Relaxed structures: amorphous Si52Al29Y19 oxynitride with 40% N

A learned potential made each cell by melting and quenching, and DFT then relaxed it at 0 K.

A cell of the glass, with its volume free (Al12N24O36Si21Y8), relaxed in r2SCAN+rVV10:
101
Lattice="10.7468 0 0 0 10.7468 0 0 0 10.7468" pbc="T T T"
Si 4.185 3.593 0.121
O 1.345 3.751 0.097
Si 1.799 2.161 0.241
O 3.761 10.224 0.229
N 8.726 6.771 0.401
Si 10.33 7.324 0.452
N 6.476 1.273 0.63
Al 2.058 5.326 0.585
Si 7.551 10.666 0.678
Y 8.797 2.599 1.17
O 7.496 4.54 1.169
Al 5.014 0.127 1.313
Y 0.685 10.38 1.335
N 9.017 0.276 1.419
N 6.417 9.591 1.419
O 0.511 7.97 1.713
N 4.061 3.479 1.823
N 1.776 1.717 1.889
Al 8.051 6.08 1.997
N 6.468 6.977 2.096
O 2.009 5.822 2.23
Si 1.836 7.378 2.607
N 3.2 8.291 2.592
O 4.334 0.891 2.742
Si 3.282 2.175 2.666
Y 5.285 5.113 2.844
Si 6.758 8.532 2.773
O 9.848 2.977 3.079
O 8.365 8.771 3.104
Al 9.063 10.433 3.176
O 9.166 5.734 3.28
O 0.055 0.191 3.386
Al 0.593 1.98 3.571
Si 4.198 8.198 3.935
N 5.683 8.979 3.989
N 7.011 4.138 4.114
Al 8.854 4.123 4.069
O 1.114 7.482 4.113
N 2.505 2.422 4.205
O 8.255 0.426 4.515
O 4.563 6.625 4.492
O 4.459 4.107 4.832
Y 6.196 0.039 5.132
Y 10.001 6.679 5.084
O 3.286 8.647 5.268
O 0.209 2.06 5.378
Si 3.005 3.522 5.437
Si 6.026 3.713 5.366
Si 1.697 8.332 5.424
O 9.668 4.56 5.594
Y 2.354 0.641 5.88
O 5.997 2.208 5.897
O 8.975 8.3 5.931
N 0.9 9.702 5.907
N 1.776 4.575 5.966
Y 9.64 0.396 6.242
Al 4.999 6.452 6.195
O 4.397 0.209 6.41
Al 0.184 3.551 6.35
N 1.206 7.255 6.715
O 3.474 2.689 6.779
O 5.903 4.686 6.753
N 6.679 7.002 6.82
O 8.551 2.193 7.041
Si 7.761 8.301 6.983
N 7.184 9.897 7.063
Al 4.855 1.705 7.178
Si 2.064 5.806 7.159
N 3.717 6.208 7.52
O 1.229 1.267 7.611
Al 0.914 8.887 7.613
Si 6.773 5.631 7.838
O 10.357 3.539 8.132
Si 8.709 3.203 8.253
N 10.322 10.069 8.294
N 8.011 4.784 8.544
O 1.448 5.282 8.531
O 8.504 7.976 8.493
Si 6.464 10.362 8.514
N 5.85 1.193 8.605
N 2.166 9.673 8.811
Si 0.993 0.287 8.852
O 5.234 9.347 9.011
Si 4.113 6.234 9.197
O 5.831 6.151 9.175
Si 9.187 9.29 9.245
Al 0.316 4.473 9.538
O 8.06 2.413 9.617
Si 3.634 9.329 9.627
N 7.713 10.014 9.8
Si 6.434 2.078 9.892
O 3.781 7.689 9.943
O 5.606 3.46 10.053
N 0.748 1.051 10.311
O 3.304 2.291 10.315
Al 8.294 5.104 10.378
N 3.655 5.17 10.438
O 10.204 8.797 10.465
O 9.685 4.099 10.562
O 0.61 6.196 10.63
Y 6.509 7.883 10.625

A cell of the glass, with its volume free (Al12N24O36Si21Y8), relaxed in r2SCAN+rVV10:
101
Lattice="10.8015 0 0 0 10.8015 0 0 0 10.8015" pbc="T T T"
N 2.031 8.801 0.009
Y 8.647 6.756 0.437
Si 4.636 9.748 0.382
O 8.287 0.819 0.522
N 4.646 8.027 0.469
Al 8.619 2.622 0.558
O 3.168 4.142 0.629
Si 6.52 4.535 0.597
N 6.132 10.495 0.595
O 1.089 6.424 0.895
Si 1.952 3.182 1.128
N 6.628 6.057 1.417
N 6.601 3.047 1.507
O 2.65 1.815 1.646
Y 1.415 10.683 1.628
Si 5.495 7.23 1.697
Al 3.115 8.365 1.804
N 3.699 10.172 1.779
Al 7.56 10.526 1.769
O 8.506 9.085 1.902
Y 4.751 1.386 2.051
O 0.987 3.659 2.347
N 9.19 2.95 2.36
O 9.761 7.014 2.515
Al 0.73 6.726 2.597
O 4.048 6.829 2.562
O 6.035 8.541 2.596
Si 7.603 2.684 2.852
N 1.633 8.385 2.873
O 0.221 1.129 2.965
N 7.18 0.931 3.099
Si 10.697 2.724 3.148
Si 9.113 8.358 3.254
O 4.917 4.525 3.889
O 1.104 5.772 4.007
N 10.22 9.323 4.038
Al 4.225 6.085 4.188
Si 6.348 8.486 4.169
O 7.28 3.422 4.294
N 7.908 8.058 4.429
Si 0.996 8.843 4.39
Si 6.54 0.738 4.64
N 5.132 1.797 4.608
O 10.779 2.77 4.845
Si 5.735 3.491 4.777
O 5.258 7.471 4.762
O 5.867 9.991 4.907
Y 10.178 0.443 5.059
O 1.623 10.173 5.234
Si 0.579 6.161 5.528
O 9.761 6.159 5.595
O 7.709 0.896 5.727
N 1.168 7.762 5.74
O 3.842 5.923 5.906
Al 8.378 7.104 5.951
N 2.845 2.949 6.066
Si 4.252 2.113 6.161
Al 1.036 3.157 6.303
O 5.44 3.447 6.421
O 6.839 6.398 6.494
O 3.922 8.702 6.547
Al 2.216 9.004 6.525
Al 5.094 7.172 6.564
N 1.173 5.011 6.665
Al 5.106 9.954 6.68
Al 3.053 4.643 6.821
O 9.978 0.411 7.175
N 4.535 0.801 7.2
O 8.801 8.218 7.329
O 6.26 8.9 7.428
Y 8.206 1.592 7.745
O 8.31 3.843 7.892
O 0.716 2.558 7.96
O 1.778 9.506 8.132
O 4.916 6.669 8.199
Y 6.657 5.313 8.386
Si 7.559 8.571 8.378
Al 1.128 5.179 8.52
Y 10.268 9.565 8.487
N 2.939 4.627 8.715
Si 4.747 1.009 8.926
N 6.405 1.29 9.138
O 1.486 6.836 9.126
O 10.341 5.085 9.241
N 8.101 9.96 9.19
Si 9.172 3.994 9.283
O 7.444 7.252 9.353
Si 0.447 1.96 9.468
O 3.909 2.232 9.629
Si 2.244 10.073 9.607
N 9.569 2.379 9.723
N 3.969 10.405 9.679
Y 3.659 6.665 9.762
Si 3.853 3.836 9.906
N 0.967 0.383 9.967
Si 7.195 0.21 10.151
N 5.328 4.627 10.151
O 10.215 8.042 10.272
Si 0.924 7.535 10.509
O 1.117 2.984 10.572
N 8.11 4.471 10.573

A cell of the glass, with its volume free (Al12N24O36Si21Y8), relaxed in r2SCAN+rVV10:
101
Lattice="10.7082 0 0 0 10.7082 0 0 0 10.7082" pbc="T T T"
Al 6.76 2.424 0.019
N 5.552 3.779 0.055
O 8.825 8.47 0.115
Al 8.437 10.189 0.051
Si 5.239 10.067 0.22
Si 6.534 5.141 0.295
Y 2.377 9.881 0.468
Si 1.451 5.76 0.583
O 0.387 7.129 0.649
N 4.299 0.734 0.802
Al 4.168 2.864 0.787
O 2.942 6.335 0.831
O 4.355 8.789 0.849
N 6.801 10.194 0.904
O 5.88 6.495 0.992
N 9.388 0.613 1.168
O 1.645 1.271 1.362
Al 4.321 7.111 1.528
O 7.582 4.774 1.578
O 0.979 4.799 1.759
O 6.984 2.067 1.88
Y 7.996 7.2 2.105
O 1.677 8.832 2.126
Si 6.847 0.353 2.447
Al 0.303 7.659 2.507
Si 4.194 0.908 2.589
N 4.135 2.606 2.618
Si 7.575 3.519 2.69
O 9.775 6.277 2.674
O 9.766 8.939 2.668
Si 9.509 10.591 2.707
Al 1.459 1.427 3.123
Al 10.552 4.649 3.141
N 9.155 3.303 3.17
N 5.438 0.11 3.359
O 2.845 0.339 3.375
O 4.276 7.21 3.358
N 8.032 10.612 3.547
N 10.6 0.642 3.775
O 0.833 2.938 3.809
Si 4.697 3.506 3.933
N 6.398 4.006 3.864
O 1.164 7.125 3.926
O 3.687 4.783 3.955
O 7.144 6.809 3.969
Y 2.757 8.772 4.014
Si 10.023 2.265 4.262
Si 4.135 6.155 4.695
Si 6.789 5.473 4.837
O 10.476 4.992 4.998
Y 6.464 9.879 5.224
O 4.436 2.672 5.344
Al 0.376 6.597 5.401
O 3.025 6.835 5.646
O 1.436 9.086 5.588
Y 10.072 9.745 5.554
N 5.402 5.772 5.724
N 9.417 2.331 5.845
O 9.717 7.627 5.842
O 7.939 5.292 6.001
Al 9.382 4.182 6.186
Si 4.378 1.464 6.388
O 4.9 9.007 6.367
N 2.935 0.616 6.602
O 8.154 9.702 6.721
N 5.921 0.814 6.777
Al 2.187 9.687 7.028
O 1.027 6.165 7.097
Y 8.129 1.425 7.445
Al 2.704 6.706 7.385
Y 8.202 7.411 7.389
O 0.468 10.192 7.536
O 1.863 3.298 7.881
O 7.278 3.453 7.865
Y 5.691 5.11 7.898
Al 2.45 1.684 8.016
N 9.653 4.591 8.005
Si 4.7 8.609 7.958
N 2.995 8.364 8.107
O 4.29 1.996 8.186
O 5.79 7.401 8.2
O 3.496 5.298 8.291
Si 5.424 0.739 8.44
Si 0.067 5.78 8.433
N 9.961 7.21 8.782
Si 8.299 4.175 8.996
Si 2.409 4.268 9.054
Si 0.226 10.641 9.054
N 5.043 9.941 9.152
N 9.374 0.536 9.347
O 6.575 1.265 9.424
N 1.631 0.846 9.464
N 1.221 5.357 9.636
N 7.387 5.507 9.567
O 0.459 9.323 10.061
N 8.399 2.982 10.24
Si 10.239 7.951 10.199
N 2.775 3.255 10.402
Si 9.516 1.81 10.645
O 0.123 2.734 10.599
Si 1.581 2.102 10.678

A cell of the glass, with its volume free (Al11N24O35Si22Y7), relaxed in r2SCAN+rVV10:
99
Lattice="10.742 0 0 0 10.742 0 0 0 10.742" pbc="T T T"
Si 8.367 1.052 0.112
O 3.953 3.022 0.244
N 3.909 7.099 0.212
O 7.247 2.346 0.298
O 0.329 5.577 0.403
Al 2.785 8.368 0.654
Si 10.642 7.099 0.907
O 6.645 7.674 0.958
Al 5.118 6.47 1.299
N 9.215 1.416 1.576
N 5.165 4.614 1.713
N 1.39 7.664 1.659
Si 3.744 3.498 1.795
O 3.813 9.428 1.837
Al 8.036 2.81 1.854
O 2.246 4.211 1.933
N 9.308 7.028 2.035
Al 7.9 8.272 2.18
N 7.948 4.546 2.531
O 8.532 9.81 2.632
Si 9.457 0.349 2.889
N 3.593 2.181 2.886
Si 6.296 4.251 2.936
N 4.129 7.167 2.926
O 6.611 2.541 3.035
Si 9.127 5.675 3.048
Y 2.54 0.027 3.053
Si 2.18 7.274 3.096
Si 4.698 8.772 3.099
O 10.605 4.936 3.22
Si 1.431 4.531 3.331
O 6.378 8.675 3.257
N 0.239 10.621 3.544
N 2.376 5.784 3.979
O 8.943 1.306 4.195
N 1.812 8.475 4.224
O 1.507 3.208 4.329
N 5.399 4.924 4.272
Si 4.094 6.068 4.284
Si 2.99 2.38 4.448
O 8.508 6.234 4.518
N 4.38 9.601 4.531
Al 7.274 1.754 4.551
Si 0.369 9.251 4.594
O 9.723 8.436 4.692
Al 6.215 9.479 4.915
O 2.365 0.977 5.043
O 6.513 0.407 5.309
Si 8.727 7.498 5.526
Y 0.116 1.225 5.614
N 4.124 2.795 5.619
N 7.002 3.218 5.595
Si 5.463 3.851 5.575
O 4.341 6.883 5.65
N 7.236 8.243 5.97
Y 3.03 8.635 6.116
O 0.608 9.762 6.178
O 9.652 4.396 6.271
O 2.12 4.678 6.633
Si 8.215 3.63 6.69
O 8.814 2.053 6.878
Y 4.832 1.01 6.999
O 5.039 4.56 6.985
O 9.387 7.191 7.025
Al 0.551 4.192 7.08
Al 3.427 3.756 7.172
O 0.611 2.44 7.338
Y 5.928 6.452 7.413
O 5.678 9.607 7.406
Si 7.287 9.108 7.47
N 8.504 10.206 7.678
Al 9.238 5.595 7.841
N 7.643 4.695 7.909
N 3.315 10.236 7.949
Si 8.217 1.086 8.088
N 4.019 7.564 8.214
O 6.641 1.552 8.251
N 3.85 2.572 8.477
Y 10.316 9.038 8.528
N 10.737 5.087 8.567
Si 4.481 9.142 8.58
O 0.747 0.228 8.796
O 7.188 8.086 8.782
Al 0.179 1.964 9.02
Si 2.255 10.518 9.246
N 9.183 1.497 9.429
O 2.506 5.429 9.414
O 5.196 5.488 9.352
Y 5.926 3.424 9.469
Si 3.815 6.394 9.485
Si 2.891 2.455 9.876
Si 1.017 4.826 9.855
N 1.316 3.103 9.97
O 2.023 9.122 10.02
O 5.14 9.539 9.976
O 2.742 0.869 10.335
O 10.18 8.004 10.362
Al 6.706 8.894 10.365
O 7.719 10.291 10.722

A cell of the glass, with its volume free (Al12N24O36Si21Y8), relaxed in r2SCAN+rVV10:
101
Lattice="10.8395 0 0 0 10.8395 0 0 0 10.8395" pbc="T T T"
Al 0.517 7.238 0.244
N 9.671 8.139 0.329
O 4.559 8.491 0.284
Si 3.155 9.207 0.316
O 6.689 1.364 0.372
O 8.568 3.321 0.486
O 6.147 4.122 0.879
Al 8.051 6.999 0.909
Al 5.438 7.153 0.86
N 0.957 5.488 1.003
Si 7.092 2.828 1.085
N 1.915 8.082 1.121
O 3.44 3.413 1.157
O 4.084 5.983 1.203
O 8.39 10.391 1.251
Al 2.975 1.352 1.532
N 2.945 10.345 1.558
Si 9.526 9.299 1.695
Al 2.446 6.328 1.841
Al 4.727 4.429 1.896
O 8.796 5.754 1.866
O 0.13 10.259 1.894
Al 6.944 0.4 1.951
Y 10.182 4.159 2.125
N 6.73 7.631 2.082
Si 1.73 9.435 2.271
N 9.734 1.963 2.668
N 7.002 2.198 2.665
N 1.543 1.482 2.878
Si 0.009 0.823 3.033
O 3.974 1.894 3.035
O 9.434 8.419 3.004
N 6.082 10.236 3.185
Si 5.963 8.568 3.255
N 5.295 5.019 3.527
O 4.511 7.762 3.489
Si 8.407 2.276 3.642
O 2.689 5.87 3.644
Y 7.636 6.162 3.74
O 1.578 8.987 3.754
Si 2.701 1.846 4.022
N 8.505 3.933 4.125
O 0.286 4.542 4.245
Si 4.298 6.257 4.207
O 10.397 0.022 4.386
O 6.744 8.053 4.663
Al 6.298 0.312 4.754
N 7.952 1.216 4.921
Y 6.135 3.499 4.999
Y 10.704 8.467 4.995
Si 9.676 4.683 5.103
Al 1.631 5.371 5.135
O 9.37 6.299 5.151
O 5.078 1.369 5.345
Si 9.207 0.239 5.604
N 2.546 2.189 5.612
O 1.025 6.83 5.789
O 6.868 5.353 5.902
N 4.333 6.258 5.889
N 8.739 9.48 5.906
Si 7.252 8.839 6.026
O 6.142 10.069 6.21
Si 3.975 1.851 6.485
O 9.859 4.166 6.614
Si 5.841 6.304 6.727
O 1.69 4.575 6.781
N 10.073 0.851 6.896
N 4.971 3.202 7.009
O 0.564 9.204 7.027
O 6.853 7.676 7.103
Y 10.745 6.152 7.517
Y 0.304 2.685 7.594
N 3.749 0.7 7.742
Y 3.607 4.935 7.802
Si 0.063 10.501 7.775
Al 5.323 10.602 7.771
O 6.364 1.2 8.361
Si 5.921 2.832 8.439
N 5.425 6.118 8.357
O 1.194 0.685 8.5
O 9.381 7.327 8.566
O 5.312 9.217 8.699
N 7.328 3.736 8.985
Al 6.296 7.815 8.974
Si 2.724 0.448 9.097
O 10.014 9.988 9.145
O 9.424 1.994 9.22
N 4.791 3.6 9.535
N 10.341 4.381 9.47
O 1.089 6.509 9.511
Si 9.23 8.574 9.493
O 7.692 9.069 9.489
Si 8.896 3.467 9.649
Y 8.021 0.435 9.656
O 2.217 4.092 9.673
Al 6.184 5.055 9.712
O 2.674 9.76 9.706
Si 0.9 4.972 10.185
N 2.955 1.509 10.434
Si 3.433 3.115 10.371
N 6.76 6.645 10.475

A cell of the glass, with its volume free (Al12N24O36Si21Y8), relaxed in r2SCAN+rVV10:
101
Lattice="10.777 0 0 0 10.777 0 0 0 10.777" pbc="T T T"
N 6.327 2.553 0.035
O 8.633 9.701 0.243
Si 1.893 9.014 0.288
Si 4.799 8.024 0.519
O 3.561 9.146 0.471
N 1.495 10.609 0.678
N 1.616 3.019 0.84
Y 10.08 3.085 0.831
Al 10.753 6.796 0.772
Al 3.234 0.437 0.864
O 5.125 0.368 1.015
O 9.645 1.025 0.991
O 6.286 5 1.247
N 1.118 8.115 1.44
Si 8.767 10.61 1.658
N 5.322 7.701 2.081
O 2.847 1.191 2.448
Si 1.941 2.572 2.429
N 7.379 0.223 2.515
Si 5.728 0.486 2.581
Al 6.068 6.144 2.563
N 10.565 6.286 2.574
N 8.989 3.599 2.653
O 2.525 6.239 2.846
Si 1.189 7.191 2.85
O 9.701 9.988 2.898
Y 6.811 3.477 2.975
Y 1.088 10.564 3.033
N 0.529 2.117 3.237
O 4.82 10.069 3.212
Al 9.267 5.324 3.338
N 5.385 1.885 3.44
O 2.732 3.622 3.543
O 4.886 5.151 3.491
Si 5.23 8.562 3.587
N 7.524 5.883 3.737
Si 3.3 5.224 3.805
Si 9.955 2.861 3.894
O 1.401 8.312 4.086
O 4.001 7.907 4.487
N 6.681 8.491 4.458
Y 8.166 10.275 4.567
O 10.07 4.369 4.745
O 9.114 1.778 4.779
Si 7.246 7.008 5.031
Si 5.486 1.989 5.107
Si 2.679 8.625 5.172
O 6.866 2.998 5.327
N 2.837 10.261 5.332
Al 2.697 3.335 5.437
N 2.75 5.223 5.434
O 4.407 3.044 5.819
O 8.682 7.364 5.849
N 5.574 0.57 5.97
O 1.557 2.369 6.204
O 6.282 6.397 6.242
Al 8.278 2.149 6.373
Si 4.075 10.634 6.456
O 8.096 0.396 6.648
Y 10.205 5.272 6.707
N 2.313 7.844 6.655
Si 2.698 6.208 6.796
Y 5.934 4.354 6.999
O 9.766 3.022 7.076
O 4.958 9.444 7.331
Al 1.717 1.082 7.378
Al 6.584 10.576 7.421
O 3.386 0.727 7.621
Si 8.717 7.646 7.555
O 0.661 10.435 7.63
O 1.422 5.661 7.731
O 10.331 7.837 7.662
O 7.236 2.8 7.771
O 4.041 5.933 7.76
Al 1.07 8.72 7.775
N 8.457 5.995 8.055
Y 5.598 7.639 8.14
N 7.624 8.828 8.131
Si 10.414 2.76 8.551
N 1.087 1.962 9.002
N 10.524 4.372 9.185
N 6.515 0.456 9.283
O 9.316 1.779 9.306
Si 1.312 5.079 9.316
Al 7.571 2.179 9.39
N 2.725 4.155 9.416
O 5.713 4.807 9.364
Al 4.044 5.34 9.5
Si 9.024 5.376 9.531
O 1.373 8.771 9.54
Al 7.319 9.587 9.844
Y 10.706 0.002 9.867
Si 2.355 2.631 10.105
N 3.669 1.568 10.247
N 8.209 4.094 10.235
O 5.984 8.544 10.297
Si 5.336 1.275 10.356
O 4.219 6.826 10.35
O 1.209 6.154 10.459
Si 6.597 4.197 10.647
O 9.325 6.549 10.607
